Relaxed structures: amorphous Al0.6Zn0.4O1.3 on GaN

The learned potential PET-MAD made the insulator by melting and quenching. DFT then relaxed each cell, the stacks only partly.

A periodic stack with two interfaces, and hydrogen caps where the channel is cut (Al36Ga120H18N120O87Zn24), relaxed in r2SCAN:
405
Lattice="9.5674 5.5237 0 -9.5674 5.5237 0 0 0 48.2948" pbc="T T T"
Ga -0.003 0.066 0.022
Ga -4.834 2.804 0.011
Ga -1.572 2.806 0.012
Ga 1.607 2.782 0
Ga -3.207 5.524 0.028
Ga 6.382 5.542 0.007
Ga -6.368 5.584 0.038
Ga -0.053 5.567 0.029
Ga -1.59 8.364 0.05
Ga 1.563 8.287 0.064
N -3.207 1.889 0.568
N -7.968 4.631 0.59
N 1.583 4.651 0.563
N -3.191 7.393 0.572
N 0.01 1.89 0.674
N 3.197 1.88 0.688
N -4.801 4.63 0.673
N -1.617 4.636 0.69
N 4.788 4.645 0.67
N 7.982 4.657 0.701
N -0.03 7.395 0.692
N 3.173 7.393 0.675
Ga -3.191 1.847 2.566
Ga 0.003 1.849 2.603
Ga 3.191 1.848 2.609
Ga -7.973 4.609 2.58
Ga -4.786 4.605 2.609
Ga -1.597 4.606 2.613
Ga 1.595 4.61 2.562
Ga 4.784 4.608 2.598
Ga 7.974 4.612 2.616
Ga -3.192 7.369 2.571
Ga -0.005 7.367 2.619
Ga 3.189 7.365 2.605
N 0 0 3.237
N -4.784 2.762 3.237
N -1.595 2.762 3.237
N 1.595 2.762 3.237
N 4.784 2.762 3.237
N -6.378 5.524 3.237
N -3.189 5.524 3.237
N 0 5.524 3.237
N 3.189 5.524 3.237
N 6.378 5.524 3.237
N -1.595 8.286 3.237
N 1.595 8.286 3.237
Ga 0 0 5.194
Ga -4.784 2.762 5.194
Ga -1.595 2.762 5.194
Ga 1.595 2.762 5.194
Ga 4.784 2.762 5.194
Ga -6.378 5.524 5.194
Ga -3.189 5.524 5.194
Ga 0 5.524 5.194
Ga 3.189 5.524 5.194
Ga 6.378 5.524 5.194
Ga -1.595 8.286 5.194
Ga 1.595 8.286 5.194
N -3.189 1.841 5.835
N 0 1.841 5.835
N 3.189 1.841 5.835
N -7.973 4.603 5.835
N -4.784 4.603 5.835
N -1.595 4.603 5.835
N 1.595 4.603 5.835
N 4.784 4.603 5.835
N 7.973 4.603 5.835
N -3.189 7.365 5.835
N 0 7.365 5.835
N 3.189 7.365 5.835
Ga -3.189 1.841 7.791
Ga 0 1.841 7.791
Ga 3.189 1.841 7.791
Ga -7.973 4.603 7.791
Ga -4.784 4.603 7.791
Ga -1.595 4.603 7.791
Ga 1.595 4.603 7.791
Ga 4.784 4.603 7.791
Ga 7.973 4.603 7.791
Ga -3.189 7.365 7.791
Ga 0 7.365 7.791
Ga 3.189 7.365 7.791
N 0 0 8.432
N -4.784 2.762 8.432
N -1.595 2.762 8.432
N 1.595 2.762 8.432
N 4.784 2.762 8.432
N -6.378 5.524 8.432
N -3.189 5.524 8.432
N 0 5.524 8.432
N 3.189 5.524 8.432
N 6.378 5.524 8.432
N -1.595 8.286 8.432
N 1.595 8.286 8.432
Ga 0 0 10.389
Ga -4.784 2.762 10.389
Ga -1.595 2.762 10.389
Ga 1.595 2.762 10.389
Ga 4.784 2.762 10.389
Ga -6.378 5.524 10.389
Ga -3.189 5.524 10.389
Ga 0 5.524 10.389
Ga 3.189 5.524 10.389
Ga 6.378 5.524 10.389
Ga -1.595 8.286 10.389
Ga 1.595 8.286 10.389
N -3.189 1.841 11.029
N 0 1.841 11.029
N 3.189 1.841 11.029
N -7.973 4.603 11.029
N -4.784 4.603 11.029
N -1.595 4.603 11.029
N 1.595 4.603 11.029
N 4.784 4.603 11.029
N 7.973 4.603 11.029
N -3.189 7.365 11.029
N 0 7.365 11.029
N 3.189 7.365 11.029
H -3.189 1.841 12.049
H 0 1.841 12.049
H 3.189 1.841 12.049
H -7.973 4.603 12.049
H -1.595 4.603 12.049
H 4.784 4.603 12.049
H -3.189 7.365 12.049
H 0 7.365 12.049
H 3.189 7.365 12.049
H -3.189 1.841 16.009
H 0 1.841 16.009
H 3.189 1.841 16.009
H -7.973 4.603 16.009
H -1.595 4.603 16.009
H 4.784 4.603 16.009
H -3.189 7.365 16.009
H 0 7.365 16.009
H 3.189 7.365 16.009
N -3.189 1.841 17.029
N 0 1.841 17.029
N 3.189 1.841 17.029
N -7.973 4.603 17.029
N -4.784 4.603 17.029
N -1.595 4.603 17.029
N 1.595 4.603 17.029
N 4.784 4.603 17.029
N 7.973 4.603 17.029
N -3.189 7.365 17.029
N 0 7.365 17.029
N 3.189 7.365 17.029
Ga 0 0 17.669
Ga -4.784 2.762 17.669
Ga -1.595 2.762 17.669
Ga 1.595 2.762 17.669
Ga 4.784 2.762 17.669
Ga -6.378 5.524 17.669
Ga -3.189 5.524 17.669
Ga 0 5.524 17.669
Ga 3.189 5.524 17.669
Ga 6.378 5.524 17.669
Ga -1.595 8.286 17.669
Ga 1.595 8.286 17.669
N 0 0 19.626
N -4.784 2.762 19.626
N -1.595 2.762 19.626
N 1.595 2.762 19.626
N 4.784 2.762 19.626
N -6.378 5.524 19.626
N -3.189 5.524 19.626
N 0 5.524 19.626
N 3.189 5.524 19.626
N 6.378 5.524 19.626
N -1.595 8.286 19.626
N 1.595 8.286 19.626
Ga -3.189 1.841 20.266
Ga 0 1.841 20.266
Ga 3.189 1.841 20.266
Ga -7.973 4.603 20.266
Ga -4.784 4.603 20.266
Ga -1.595 4.603 20.266
Ga 1.595 4.603 20.266
Ga 4.784 4.603 20.266
Ga 7.973 4.603 20.266
Ga -3.189 7.365 20.266
Ga 0 7.365 20.266
Ga 3.189 7.365 20.266
N -3.189 1.841 22.223
N 0 1.841 22.223
N 3.189 1.841 22.223
N -7.973 4.603 22.223
N -4.784 4.603 22.223
N -1.595 4.603 22.223
N 1.595 4.603 22.223
N 4.784 4.603 22.223
N 7.973 4.603 22.223
N -3.189 7.365 22.223
N 0 7.365 22.223
N 3.189 7.365 22.223
Ga 0 0 22.863
Ga -4.784 2.762 22.863
Ga -1.595 2.762 22.863
Ga 1.595 2.762 22.863
Ga 4.784 2.762 22.863
Ga -6.378 5.524 22.863
Ga -3.189 5.524 22.863
Ga 0 5.524 22.863
Ga 3.189 5.524 22.863
Ga 6.378 5.524 22.863
Ga -1.595 8.286 22.863
Ga 1.595 8.286 22.863
N 0 0 24.82
N -4.784 2.762 24.82
N -1.595 2.762 24.82
N 1.595 2.762 24.82
N 4.784 2.762 24.82
N -6.378 5.524 24.82
N -3.189 5.524 24.82
N 0 5.524 24.82
N 3.189 5.524 24.82
N 6.378 5.524 24.82
N -1.595 8.286 24.82
N 1.595 8.286 24.82
Ga -4.776 4.591 25.446
Ga 4.782 4.601 25.45
Ga -3.192 7.367 25.448
Ga 1.595 10.115 25.447
Ga -3.185 1.839 25.454
Ga 0.001 1.839 25.482
Ga 3.182 1.851 25.469
Ga -1.586 4.598 25.459
Ga 1.587 4.59 25.462
Ga 7.97 4.606 25.472
Ga 0.011 7.364 25.5
Ga 3.191 7.362 25.491
N -0.01 1.792 27.438
N 3.171 1.838 27.422
N -4.743 4.547 27.387
N 1.558 4.533 27.383
N -1.571 4.577 27.406
N 4.769 4.575 27.376
N -3.193 7.343 27.382
N 6.403 7.331 27.373
N -1.601 10.114 27.43
N 1.625 10.076 27.369
N 3.211 7.315 27.468
N 0.037 7.354 27.491
Ga -6.34 5.502 27.937
Ga 4.767 2.757 28.034
Ga 3.154 5.436 28.006
Ga -3.162 5.495 27.952
Ga 6.342 5.499 28.038
Ga -1.595 8.273 28.041
Ga 0.03 10.989 28.017
Ga -1.598 2.732 28.055
Ga 1.561 2.701 28.137
Ga 0.013 5.488 28.08
Ga 4.841 8.223 28.071
Ga 1.651 8.271 28.139
O -6.259 5.377 29.748
O 2.915 5.104 29.804
O 6.04 5.674 29.838
O 0.333 10.736 29.826
O -4.514 2.685 29.932
O -1.82 2.771 29.892
O 0.061 5.244 29.921
O -3.125 5.633 29.853
O -4.617 8.323 29.87
O -1.834 8.26 29.858
O 1.334 2.728 29.996
O 1.969 8.48 30.012
Al -3.249 7.372 30.428
Al -7.682 4.683 30.506
Al 1.486 4.403 30.573
Zn -4.663 4.591 30.562
Zn -1.533 4.464 30.805
Zn 4.642 4.593 30.797
Al 6.67 7.1 30.754
Zn 3.408 7.512 30.861
Zn -1.215 9.771 31.02
Zn 0.375 1.37 31.238
O 8.013 6.053 31.499
O 3.985 6.158 31.947
O -7.771 5.529 32.032
O -3.384 7.044 32.103
O -5.423 4.131 32.261
O -3.077 2.151 32.428
O 1.558 4.533 32.365
O -0.908 8.545 32.44
O -1.174 4.914 32.672
Zn -1.342 6.766 32.708
O 4.223 3.694 32.833
O -0.204 2.27 32.854
Al 3.148 5.103 33.037
Al -6.506 5.188 33.183
Al -1.681 1.253 33.278
Zn -3.973 3.463 33.331
Al -4.368 7.848 33.305
Al 0.147 3.891 33.387
O -5.357 6.418 33.985
O 8.336 5.288 34.105
Al -1.264 9.105 34.088
O -3.01 8.385 34.35
O -7.069 4.251 34.55
O 2.881 6.103 34.487
Zn 1.788 7.824 34.848
O -2.018 2.105 34.929
O -0.189 7.873 34.851
O 0.53 3.612 35.066
O -3.948 4.117 35.108
Zn -0.175 1.784 35.527
Al -4.761 5.616 35.495
Al 3.889 5.698 35.896
Al -3.298 2.666 35.997
Al -3.379 8.558 36.071
O 4.939 4.247 36.217
Al -7.546 4.715 36.202
O 4.931 7.022 36.325
O -8.737 5.988 36.482
O -4.019 6.927 36.481
Zn 0.989 4.603 36.63
O -1.76 8.975 36.629
Al -0.229 7.892 36.741
O 1.405 8.677 36.717
O -5.983 5.405 36.791
O -0.219 6.164 37.048
O 2.792 5.062 37.079
O -2.945 2.923 37.644
Al 4.143 4.123 37.937
Al -5.168 6.632 37.862
O 3.514 2.536 38.289
Zn -9.076 5.679 38.326
Zn 5.425 6.896 38.299
Al -1.916 9.395 38.377
O 0.336 3.974 38.468
O 5.957 3.648 38.608
Al -0.288 5.651 38.737
O -0.689 8.196 38.707
O 8.251 5.406 38.985
O 4.202 5.392 39.214
Zn -2.14 3.338 39.277
O -4.602 6.136 39.413
O -1.84 5.307 39.503
O 1.484 1.377 39.586
O 1.016 6.504 39.618
O 1.434 9.731 39.619
Al 0.67 2.946 39.842
Al 0.603 8.196 39.922
O 6.292 7.116 39.995
Zn 2.547 5.568 40.282
Zn -5.988 7.381 40.276
O -0.891 2.394 40.414
Zn 5.46 4.42 40.418
Al -3.286 5.626 40.445
Al 7.893 6.296 40.53
Al -8.102 5.54 40.731
O 1.59 3.882 41.022
Zn 4.972 7.918 41.132
O -3.818 4.106 41.264
O 4.457 3.09 41.432
O -0.087 0.205 41.573
O 6.878 5.15 41.565
O -6.661 5.937 41.646
O 3.528 6.77 41.576
O 0.21 8.207 41.631
O -2.84 6.502 41.921
Zn -1.252 7.26 42.469
Zn 1.378 3.393 42.822
Zn -3.198 4.79 42.973
Al 4.273 3.152 43.139
Al 3.609 6.154 43.194
Zn 1.279 8.414 43.218
Al 0.112 0.302 43.291
Al 6.539 5.079 43.259
Al -6.427 5.63 43.331
O 3.048 4.449 43.493
O -8.003 4.861 43.729
O 0.467 1.977 43.758
O 5.258 6.162 43.836
O 5.764 3.633 43.934
O -5.045 4.771 44.037
O -6.108 7.298 44.046
O -1.727 4.608 44.074
O 8.155 5.218 44.106
O 2.722 7.371 44.128
O -0.275 7.587 44.126
Zn 4.918 4.745 45.495
Zn 0.057 2.035 45.613
Al -1.682 4.646 45.741
Al -4.866 4.654 45.749
Al 3.279 1.949 45.805
Al 8.085 4.761 45.824
Al -0.132 7.424 45.791
Al 3.053 7.414 45.811
O -0.204 0.228 46.501
O 1.759 2.51 46.479
O 4.506 2.985 46.485
O -5.318 3.075 46.468
O -1.27 3.111 46.522
O -3.288 5.08 46.483
O 6.549 5.26 46.503
O -6.019 5.815 46.487
O -0.538 5.837 46.513
O 3.534 5.86 46.479
O 1.471 7.854 46.532
O -1.231 8.634 46.516
Ga 4.77 2.827 48.289
Ga 3.219 5.558 48.27

A periodic stack with two interfaces, and hydrogen caps where the channel is cut (Al36Ga120H18N120O87Zn24), relaxed in r2SCAN:
405
Lattice="9.5674 5.5237 0 -9.5674 5.5237 0 0 0 47.7454" pbc="T T T"
Ga -4.836 2.809 0.048
Ga -1.605 2.752 0.043
Ga 1.579 2.752 0.017
Ga -1.568 8.271 0.021
Ga -0.005 0.006 0.052
Ga 3.14 5.508 0.108
Ga -3.134 5.572 0.051
Ga -4.725 8.301 0.066
N 7.932 4.618 0.599
N -7.939 4.664 0.64
N -4.762 4.666 0.609
N 0.017 7.341 0.633
N -6.357 7.373 0.564
N 6.346 7.366 0.582
N -0.01 1.839 0.659
N -1.571 4.593 0.653
N 1.578 4.554 0.713
N 4.762 4.602 0.679
N -3.154 7.384 0.702
N 3.15 7.376 0.664
Ga 0 1.842 2.609
Ga -7.961 4.612 2.581
Ga -4.785 4.618 2.579
Ga -1.587 4.604 2.599
Ga 1.588 4.596 2.628
Ga 4.784 4.605 2.609
Ga 7.961 4.606 2.573
Ga -6.376 7.36 2.565
Ga -3.181 7.368 2.627
Ga 0.006 7.36 2.584
Ga 3.176 7.369 2.601
Ga 6.373 7.36 2.572
N 0 0 3.237
N -4.784 2.762 3.237
N -1.595 2.762 3.237
N 1.595 2.762 3.237
N 4.784 2.762 3.237
N -6.378 5.524 3.237
N -3.189 5.524 3.237
N 0 5.524 3.237
N 3.189 5.524 3.237
N 6.378 5.524 3.237
N -1.595 8.286 3.237
N 1.595 8.286 3.237
Ga 0 0 5.194
Ga -4.784 2.762 5.194
Ga -1.595 2.762 5.194
Ga 1.595 2.762 5.194
Ga 4.784 2.762 5.194
Ga -6.378 5.524 5.194
Ga -3.189 5.524 5.194
Ga 0 5.524 5.194
Ga 3.189 5.524 5.194
Ga 6.378 5.524 5.194
Ga -1.595 8.286 5.194
Ga 1.595 8.286 5.194
N -3.189 1.841 5.835
N 0 1.841 5.835
N 3.189 1.841 5.835
N -7.973 4.603 5.835
N -4.784 4.603 5.835
N -1.595 4.603 5.835
N 1.595 4.603 5.835
N 4.784 4.603 5.835
N 7.973 4.603 5.835
N -3.189 7.365 5.835
N 0 7.365 5.835
N 3.189 7.365 5.835
Ga -3.189 1.841 7.792
Ga 0 1.841 7.792
Ga 3.189 1.841 7.792
Ga -7.973 4.603 7.792
Ga -4.784 4.603 7.792
Ga -1.595 4.603 7.792
Ga 1.595 4.603 7.792
Ga 4.784 4.603 7.792
Ga 7.973 4.603 7.792
Ga -3.189 7.365 7.792
Ga 0 7.365 7.792
Ga 3.189 7.365 7.792
N 0 0 8.432
N -4.784 2.762 8.432
N -1.595 2.762 8.432
N 1.595 2.762 8.432
N 4.784 2.762 8.432
N -6.378 5.524 8.432
N -3.189 5.524 8.432
N 0 5.524 8.432
N 3.189 5.524 8.432
N 6.378 5.524 8.432
N -1.595 8.286 8.432
N 1.595 8.286 8.432
Ga 0 0 10.389
Ga -4.784 2.762 10.389
Ga -1.595 2.762 10.389
Ga 1.595 2.762 10.389
Ga 4.784 2.762 10.389
Ga -6.378 5.524 10.389
Ga -3.189 5.524 10.389
Ga 0 5.524 10.389
Ga 3.189 5.524 10.389
Ga 6.378 5.524 10.389
Ga -1.595 8.286 10.389
Ga 1.595 8.286 10.389
N -3.189 1.841 11.029
N 0 1.841 11.029
N 3.189 1.841 11.029
N -7.973 4.603 11.029
N -4.784 4.603 11.029
N -1.595 4.603 11.029
N 1.595 4.603 11.029
N 4.784 4.603 11.029
N 7.973 4.603 11.029
N -3.189 7.365 11.029
N 0 7.365 11.029
N 3.189 7.365 11.029
H -3.189 1.841 12.049
H 0 1.841 12.049
H 3.189 1.841 12.049
H -7.973 4.603 12.049
H -1.595 4.603 12.049
H 4.784 4.603 12.049
H -3.189 7.365 12.049
H 0 7.365 12.049
H 3.189 7.365 12.049
H -3.189 1.841 16.009
H 0 1.841 16.009
H 3.189 1.841 16.009
H -7.973 4.603 16.009
H -1.595 4.603 16.009
H 4.784 4.603 16.009
H -3.189 7.365 16.009
H 0 7.365 16.009
H 3.189 7.365 16.009
N -3.189 1.841 17.029
N 0 1.841 17.029
N 3.189 1.841 17.029
N -7.973 4.603 17.029
N -4.784 4.603 17.029
N -1.595 4.603 17.029
N 1.595 4.603 17.029
N 4.784 4.603 17.029
N 7.973 4.603 17.029
N -3.189 7.365 17.029
N 0 7.365 17.029
N 3.189 7.365 17.029
Ga 0 0 17.669
Ga -4.784 2.762 17.669
Ga -1.595 2.762 17.669
Ga 1.595 2.762 17.669
Ga 4.784 2.762 17.669
Ga -6.378 5.524 17.669
Ga -3.189 5.524 17.669
Ga 0 5.524 17.669
Ga 3.189 5.524 17.669
Ga 6.378 5.524 17.669
Ga -1.595 8.286 17.669
Ga 1.595 8.286 17.669
N 0 0 19.626
N -4.784 2.762 19.626
N -1.595 2.762 19.626
N 1.595 2.762 19.626
N 4.784 2.762 19.626
N -6.378 5.524 19.626
N -3.189 5.524 19.626
N 0 5.524 19.626
N 3.189 5.524 19.626
N 6.378 5.524 19.626
N -1.595 8.286 19.626
N 1.595 8.286 19.626
Ga -3.189 1.841 20.266
Ga 0 1.841 20.266
Ga 3.189 1.841 20.266
Ga -7.973 4.603 20.266
Ga -4.784 4.603 20.266
Ga -1.595 4.603 20.266
Ga 1.595 4.603 20.266
Ga 4.784 4.603 20.266
Ga 7.973 4.603 20.266
Ga -3.189 7.365 20.266
Ga 0 7.365 20.266
Ga 3.189 7.365 20.266
N -3.189 1.841 22.223
N 0 1.841 22.223
N 3.189 1.841 22.223
N -7.973 4.603 22.223
N -4.784 4.603 22.223
N -1.595 4.603 22.223
N 1.595 4.603 22.223
N 4.784 4.603 22.223
N 7.973 4.603 22.223
N -3.189 7.365 22.223
N 0 7.365 22.223
N 3.189 7.365 22.223
Ga 0 0 22.863
Ga -4.784 2.762 22.863
Ga -1.595 2.762 22.863
Ga 1.595 2.762 22.863
Ga 4.784 2.762 22.863
Ga -6.378 5.524 22.863
Ga -3.189 5.524 22.863
Ga 0 5.524 22.863
Ga 3.189 5.524 22.863
Ga 6.378 5.524 22.863
Ga -1.595 8.286 22.863
Ga 1.595 8.286 22.863
N 0 0 24.82
N -4.784 2.762 24.82
N -1.595 2.762 24.82
N 1.595 2.762 24.82
N 4.784 2.762 24.82
N -6.378 5.524 24.82
N -3.189 5.524 24.82
N 0 5.524 24.82
N 3.189 5.524 24.82
N 6.378 5.524 24.82
N -1.595 8.286 24.82
N 1.595 8.286 24.82
Ga -4.78 4.608 25.446
Ga 0.002 7.368 25.45
Ga -3.186 1.838 25.482
Ga 0.001 1.836 25.475
Ga -1.603 4.601 25.46
Ga 1.589 4.602 25.464
Ga 4.79 4.602 25.475
Ga 7.976 4.611 25.469
Ga -6.374 7.364 25.466
Ga -3.189 7.366 25.467
Ga 3.188 7.368 25.497
Ga 1.584 10.124 25.482
N 0.012 1.829 27.427
N -4.772 4.627 27.363
N -1.627 4.595 27.401
N 1.568 4.601 27.408
N 4.797 4.588 27.424
N 7.985 4.62 27.404
N -6.365 7.352 27.409
N -3.175 7.371 27.422
N 0 7.369 27.373
N 6.394 7.355 27.434
N 1.563 10.111 27.435
N 3.196 7.365 27.495
Ga 1.602 2.75 28.038
Ga -4.753 2.806 28.047
Ga -6.387 5.5 28.009
Ga -3.197 5.538 28.049
Ga -0.035 5.53 28.007
Ga 3.191 5.486 28.049
Ga -1.578 8.312 28.01
Ga -1.566 2.767 28.05
Ga 6.394 5.5 28.092
Ga 9.549 5.526 28.127
Ga -4.765 8.266 28.064
Ga 1.562 8.27 28.09
O -4.425 3.086 29.838
O -6.333 5.086 29.792
O -0.398 5.745 29.785
O 1.772 2.681 29.877
O -1.392 2.835 29.922
O 3.117 5.172 29.867
O 6.552 5.569 29.923
O -4.839 8.234 29.93
O -1.546 8.385 29.852
O 0.04 0.043 30.003
O -3.369 5.635 29.957
O 1.29 8.14 29.969
Zn -3.061 1.851 30.49
Al 3.193 3.499 30.554
Al -4.823 4.7 30.643
Al -0.399 7.289 30.684
Zn 1.586 10.068 30.667
Zn 0.253 1.864 30.826
Zn -1.665 4.618 30.774
Zn 2.37 6.599 30.933
Zn 7.696 4.47 31.013
Al -3.65 7.321 31.125
O -4.912 6.283 31.848
O -1.885 6.89 31.895
O 0.653 6.714 32.002
O -5.244 3.885 32.202
O -3.413 8.82 32.183
O 3.083 3.633 32.267
O -3.02 2.032 32.398
O 3.573 6.742 32.445
O -7.683 5.175 32.533
O 0.125 2.127 32.733
O -1.415 4.327 32.735
O -0.897 9.514 32.735
Zn 4.706 4.421 32.923
Al -5.94 5.348 32.944
Al 4.845 7.876 32.867
Al -0.497 5.821 33.108
Al -1.52 2.581 33.23
Al -2.068 8.163 33.337
Al 0.6 10.021 33.538
Zn 1.628 3.266 33.554
Zn 2.02 6.954 33.621
O 1.017 5.238 33.989
O -0.985 6.982 34.312
O 1.407 8.625 34.314
O 5.072 5.368 34.481
O -5.495 5.61 34.604
O 5.003 8.078 34.582
O -1.863 1.73 34.815
Zn -4.71 7.35 34.825
O -3.015 8.074 34.878
O 3.211 2.848 35.02
O 0.299 10.727 35.205
Al 5.906 6.693 35.309
Zn -4.546 4.208 35.541
O 0.694 3.374 35.704
Zn 3.866 4.542 35.758
Al 0.915 5.136 35.761
Al 0.902 9.1 35.941
Al 8.534 6.091 36.015
Al -1.526 7.237 36.054
O -2.705 4.234 36.163
O 2.422 5.954 36.211
Zn 1.984 2.073 36.319
Zn -1.142 3.257 36.428
O 6.942 5.527 36.473
O -0.537 8.554 36.639
O -0.405 5.775 36.694
O 2.462 8.909 36.835
O 4.893 6.899 36.871
Al 3.185 7.256 37.139
O -0.597 1.613 37.347
O -2.861 6.838 37.278
O 4.634 4.136 37.553
O -4.851 4.831 37.614
Al -3.096 5.11 37.622
Al 5.716 5.541 37.709
O -7.409 6.337 37.674
Al -6.563 4.816 37.913
Zn -4.142 7.97 37.999
Zn 0.141 5.328 38.593
Zn 0.682 1.991 38.742
O 1.393 3.791 38.705
O -2.002 4.596 38.889
O 3.064 7.104 38.903
Zn 3.171 3.632 39.424
O 5.749 5.93 39.38
O 2.296 9.678 39.39
O 0.376 7.042 39.508
O -5.011 7.774 39.69
Al 1.819 8.023 39.886
Al 4.179 6.435 40.117
Zn -8.591 5.108 40.323
O 0.532 1.312 40.601
Al -2.051 4.361 40.594
O 3.514 4.966 40.795
Zn 6.639 6.776 40.872
Zn -3.731 7.202 40.897
Al -0.556 7.276 41.001
O 0.394 8.981 41.1
O -0.718 5.377 41.153
O 4.949 7.641 41.166
O -1.72 2.771 41.258
O -3.387 5.289 41.365
O -2.094 8.119 41.411
O 2.453 7.664 41.528
Al -0.612 1.542 41.932
O 7.821 5.634 41.942
Zn 3.015 5.042 42.585
Al 3.929 8.011 42.559
Al -1.77 9.503 42.564
Al 1.138 8.474 42.679
Al -0.173 5.335 42.812
O 0.097 7.043 42.76
Al -3.461 5.083 43.096
O -0.014 1.843 43.511
O 1.279 4.636 43.456
O 4.076 6.447 43.454
O -4.62 3.853 43.551
O 2.564 8.952 43.602
O -0.231 9.457 43.553
O -1.702 4.853 43.675
O -3.939 6.603 43.859
O -2.997 9.107 43.867
O 3.577 3.631 44.262
Zn -5.684 7.233 44.709
Al -5.928 4.047 44.828
Al 5.214 4.192 44.822
Al -2.875 7.507 45.022
Al 1.859 4.31 45.086
Al -0.075 1.792 45.185
Zn 4.178 6.699 45.287
Al -0.142 9.439 45.275
Al -1.428 4.606 45.388
O -6.165 5.602 45.702
O -0.202 0.135 45.918
O 1.412 2.68 45.865
O -1.407 2.872 45.901
O 0.178 5.112 45.904
O 5.734 5.52 45.87
O -1.485 8.355 45.894
O -2.595 5.814 46.011
O -4.277 8.24 45.981
O 4.306 8.45 46.019
O 1.295 8.771 45.979
O 2.866 5.42 46.052
Ga -6.361 5.544 47.611
Ga 6.3 5.52 47.644
Ga 0.06 5.504 47.737
Ga 1.582 8.325 47.696
